Relaxed surfaces of SrPt4P6 (C2/c)

Miller indices refer to the conventional cell with roughly a = 8.3 Å, b = 8.0 Å, c = 11.5 Å, beta = 90.6°. A slab's termination, or an adsorbate's site, needn't be the most stable one. Unless it was free, the lattice is the bulk crystal's, which may come from another functional.

A (110) slab (24 P, 16 Pt and 4 Sr atoms), relaxed in r2SCAN with the first 22 atoms held:
44
Lattice="5.7688 0 0 -0.0952 11.4968 0 0 0 25.4642" pbc="T T F"
P 2.417 3.493 10.5
P 0.74 0.592 10.59
P 5.177 5.142 10.579
P 2.14 9.239 10.737
Pt 0.103 2.857 10.802
Pt 2.937 5.725 11.25
Pt 2.889 11.474 11.25
Pt 0.002 8.594 11.697
P 3.734 2.212 11.762
P 0.697 6.308 11.92
P 5.134 10.859 11.909
P 3.457 7.958 11.999
P 3.678 5.098 13.465
P 2.302 10.867 13.506
Sr 0.73 2.833 13.559
Pt 3.507 2.826 14.09
Pt 0.153 5.702 14.132
Pt 0.105 11.451 14.132
Pt 2.567 8.578 14.174
Sr 5.344 8.572 14.705
P 3.772 0.537 14.758
P 2.395 6.307 14.799
Sr 0.77 3.057 7.511
P 3.714 5.07 7.727
P 1.89 10.829 7.772
Pt 5.748 0.269 8.44
Pt 3.465 2.837 8.535
Pt 0.038 5.793 8.492
Pt 2.131 8.639 8.543
Sr 4.964 8.798 8.773
P 3.475 0.546 8.934
P 2.301 6.328 8.944
P 2.66 3.41 16.28
P 0.974 0.518 16.376
P 5.461 5.033 16.424
Pt 0.388 2.775 16.618
P 2.454 9.137 16.602
Pt 3.21 5.686 16.853
Pt 3.169 11.402 16.878
P 4.034 2.103 17.403
P 1.068 6.313 17.549
Pt 0.328 8.507 17.524
P 5.333 10.698 17.526
P 3.867 7.796 17.627

A (010) slab (36 P, 24 Pt and 6 Sr atoms), relaxed in r2SCAN with the first 30 atoms held:
66
Lattice="8.2985 0 0 -0.1323 11.4964 0 0 0 29.2674" pbc="T T F"
Pt 1.749 2.876 12.29
Pt 6.483 2.872 12.29
P 7.15 0.588 12.599
P 1.082 5.16 12.599
P 2.935 6.337 12.661
P 5.165 10.908 12.661
Pt 2.267 8.62 12.97
Pt 5.833 8.624 12.97
P 6.156 6.358 13.552
P 1.944 10.887 13.552
Sr 4.116 2.874 13.837
P 0.882 2.239 14.469
P 7.35 3.509 14.469
Pt 0 0 14.634
Pt 4.149 0 14.634
Pt -0.066 5.748 14.634
Pt 4.083 5.748 14.634
P 0.816 7.987 14.799
P 7.284 9.258 14.799
Sr 4.05 8.622 15.43
P 6.223 0.61 15.716
P 2.01 5.138 15.716
Pt 2.334 2.872 16.297
Pt 5.899 2.876 16.297
P 3.001 0.588 16.607
P 5.232 5.16 16.607
P 7.084 6.337 16.668
P 1.016 10.908 16.668
Pt 1.683 8.624 16.978
Pt 6.417 8.62 16.978
P 1.087 4.95 8.341
P 0.741 10.661 8.598
Pt 2.108 2.873 8.712
P 2.398 0.613 9.098
Pt 1.806 8.621 9.14
Sr 7.477 2.573 9.18
P 2.092 6.368 9.583
P 4.958 2.109 10.625
P 3.268 3.498 10.576
Pt 0.057 5.415 10.569
Pt 0.169 0.122 10.689
Pt 4.083 5.737 10.734
P 4.978 7.941 10.819
Pt 3.891 11.461 10.756
P 3.188 9.193 10.868
Sr 8.039 8.478 11.139
P 6.231 5.116 11.646
P 2.065 0.675 11.797
P 1.999 6.423 17.47
P 6.164 10.865 17.621
Sr 8.105 2.73 18.129
P 5.045 2.192 18.448
P 3.255 3.445 18.4
Pt 3.958 5.712 18.511
Pt 4.017 11.485 18.534
Pt 0.103 5.87 18.578
P 4.891 7.857 18.642
P 3.201 9.246 18.691
Pt -0.01 11.163 18.699
P 2.158 0.62 19.684
Pt 1.872 2.873 20.128
Sr 7.411 8.322 20.088
P 2.332 6.361 20.17
Pt 2.041 8.622 20.556
P 0.807 4.912 20.669
P 1.02 10.699 20.926

A (001) slab (12 P, 8 Pt and 2 Sr atoms), relaxed in r2SCAN with the first 11 atoms held:
22
Lattice="5.7688 0 0 0.2001 5.7653 0 0 0 25.2674" pbc="T T F"
P 5.129 2.125 10.621
P 3.631 5.011 10.6
Pt 2.889 2.791 11.209
Pt 5.874 5.673 11.209
P 2.148 0.57 11.819
P 0.65 3.456 11.798
P 3.409 3.522 13.448
Sr 5.097 0.458 14.084
Pt 5.724 3.215 14.082
Pt 2.519 5.692 14.086
P 2.093 2.25 14.719
P 3.75 3.412 7.724
Sr 0.519 5.351 7.984
Pt 5.791 2.512 8.451
Pt 3.345 5.625 8.456
P 2.342 2.11 8.871
P 5.223 3.377 16.421
P 2.395 4.989 16.393
Pt 2.948 2.692 16.79
Pt 0.225 5.584 16.977
P 3.649 0.534 17.349
P 0.794 1.996 17.491

A (101) slab (48 P, 32 Pt and 8 Sr atoms), relaxed in r2SCAN with the first 32 atoms held:
88
Lattice="8.0155 0 0 0 14.2565 0 0 0 28.7809" pbc="T T F"
P 6.043 5.595 12.5
P 5.981 12.723 12.5
Pt 1.664 1.052 12.844
Pt 2.344 8.18 12.844
Pt 0 4.441 13.078
Pt 4.008 4.441 13.078
Pt 0 11.57 13.078
Pt 4.008 11.57 13.078
Pt 5.671 0.703 13.313
Pt 6.352 7.831 13.313
P 1.973 3.288 13.657
P 2.035 10.416 13.657
P 7.851 0.704 14.389
P 5.09 2.722 14.392
P 4.173 7.832 14.389
P 6.934 9.85 14.392
Sr 0.796 6.779 14.751
Sr 3.211 13.907 14.751
P 6.934 3.707 15.111
P 4.173 5.725 15.114
P 5.09 10.835 15.111
P 7.851 12.853 15.114
P 2.035 3.141 15.846
P 1.973 10.27 15.846
Pt 6.352 5.726 16.19
Pt 5.671 12.854 16.19
Pt 0 1.988 16.424
Pt 4.008 1.988 16.424
Pt 0 9.116 16.424
Pt 4.008 9.116 16.424
Pt 2.344 5.377 16.659
Pt 1.664 12.506 16.659
Sr 2.171 5.291 7.985
Sr 1.836 12.419 7.985
P 7.22 1.135 8.143
P 4.804 8.263 8.143
P 7.708 3.292 8.408
P 4.315 10.42 8.408
P 5.14 1.474 8.552
P 6.884 8.602 8.552
P 2.09 0.954 9.182
P 1.918 8.082 9.182
Pt 5.481 3.635 9.423
Pt 6.542 10.764 9.423
Pt 3.898 6.911 9.843
Pt 0.11 14.039 9.843
Pt 1.673 3.186 9.91
Pt 7.93 6.973 9.865
Pt 2.335 10.314 9.91
Pt 4.093 14.101 9.865
P 5.922 5.769 10.292
P 6.101 12.898 10.292
P 3.786 3.231 11.006
P 0.222 10.359 11.006
P 1.02 5.168 11.053
P 2.987 12.296 11.053
Sr 7.118 2.192 11.344
Sr 4.905 9.32 11.344
P 3.806 1.128 11.795
P 2.871 6.126 11.802
P 0.202 8.256 11.795
P 1.137 13.254 11.802
P 5.977 0.829 16.991
P 6.046 7.957 16.991
P 1.101 0.272 17.654
P 2.907 7.401 17.654
P 0.166 5.341 17.765
P 3.842 12.469 17.765
Sr 4.801 4.265 18.244
Sr 7.222 11.394 18.244
P 2.879 1.342 18.38
P 1.129 8.47 18.38
P 0.135 3.255 18.564
P 3.873 10.383 18.564
P 6.082 0.496 19.159
P 5.942 7.625 19.159
Pt 2.255 3.174 19.629
Pt 3.859 6.705 19.603
Pt 0.106 6.816 19.64
Pt 1.752 10.302 19.629
Pt 0.149 13.833 19.603
Pt 3.902 13.944 19.64
Pt 6.349 2.565 19.993
Pt 5.674 9.693 19.993
P 2.017 5.482 20.247
P 1.991 12.611 20.247
P 4.177 1.959 20.693
P 7.847 9.087 20.693
